Relaxed structures: GaSb/In0.625Ga0.375As0.4375Sb0.5625 on GaSb(001)

Each layer is strained to the substrate's lattice, and an alloy is one quasirandom cell.

A superlattice of the two layers (As10Ga31In17Sb38), relaxed in r2SCAN:
96
Lattice="8.6394 0 0 0 8.6394 0 0 0 37.0383" pbc="T T T"
Ga 0.03 4.331 0.828
Ga 4.294 4.418 0.815
Ga 4.296 8.548 0.81
Ga 0.029 8.629 0.867
Sb 6.479 4.346 2.313
Sb 6.47 8.619 2.325
Sb 2.165 4.345 2.37
Sb 2.176 8.619 2.38
Ga 6.462 2.166 3.819
Ga 2.18 2.165 3.859
Ga 2.158 6.479 3.904
Ga 6.49 6.479 3.866
Sb 8.632 2.161 5.346
Sb 4.33 2.163 5.38
Sb 4.332 6.478 5.39
Sb 8.635 6.481 5.398
Ga 4.324 0.002 6.898
Ga 8.637 0.011 6.89
Ga 4.325 4.319 6.899
Ga 8.637 4.31 6.888
Sb 2.157 0.004 8.412
Sb 6.484 0.004 8.414
Sb 2.158 4.316 8.408
Sb 6.484 4.316 8.411
Ga 2.158 2.163 9.933
Ga 6.484 2.162 9.926
Ga 2.157 6.477 9.93
Ga 6.484 6.478 9.924
Sb 4.327 2.161 11.437
Sb 8.634 2.167 11.45
Sb 4.326 6.479 11.442
Sb 8.634 6.472 11.452
Ga 4.328 0.006 12.955
Ga 8.632 0.001 12.954
Ga 4.329 4.315 12.957
Ga 8.628 4.317 12.986
Sb 2.159 0.008 14.446
Sb 6.481 0.007 14.485
Sb 2.174 4.312 14.466
Sb 6.461 4.313 14.516
Ga 2.176 6.488 15.948
Ga 6.468 2.145 16.045
Ga 2.158 2.151 15.981
Ga 6.458 6.496 16.014
Sb 0.029 6.476 17.444
Sb 4.282 2.093 17.541
Sb 0.024 2.167 17.516
Sb 4.284 6.543 17.515
Ga 4.213 8.625 19.11
In 4.261 4.329 19.194
In 0.088 4.36 19.229
In 0.101 8.603 19.207
Sb 6.344 8.588 20.647
As 2.3 8.602 20.66
As 2.191 4.363 20.79
Sb 6.479 4.369 20.861
In 2.232 2.129 22.171
In 2.267 6.519 22.325
In 6.44 2.078 22.389
In 6.347 6.566 22.555
Sb 0.078 2.026 23.925
Sb 0.054 6.606 24.04
Sb 4.263 2.161 24.062
As 4.237 6.517 24.111
In 8.634 4.27 25.543
Ga 4.286 4.424 25.454
Ga 4.21 8.578 25.522
Ga 0.131 0.048 25.628
Sb 6.456 0.043 26.973
As 2.206 0.054 26.991
Sb 2.28 4.253 27.099
Sb 6.329 4.267 27.103
Ga 2.296 2.018 28.486
Ga 6.313 2.098 28.596
In 2.193 6.601 28.592
In 6.447 6.526 28.731
Sb 0.028 2.131 29.899
As 4.258 2.01 30.022
As 0.051 6.504 30.091
As 4.265 6.602 30.199
Ga 4.229 0.023 31.549
In 4.226 4.269 31.48
In 0.126 4.368 31.582
In 0.093 8.59 31.643
Sb 6.461 4.342 33.129
As 2.295 8.63 33.086
Sb 6.356 8.627 33.098
As 2.214 4.336 33.156
In 2.203 2.145 34.606
In 2.287 6.501 34.683
In 6.47 2.153 34.789
In 6.336 6.495 34.869
Sb 0.064 2.143 36.398
Sb 4.28 2.166 36.449
Sb 0.039 6.498 36.365
As 4.26 6.481 36.457
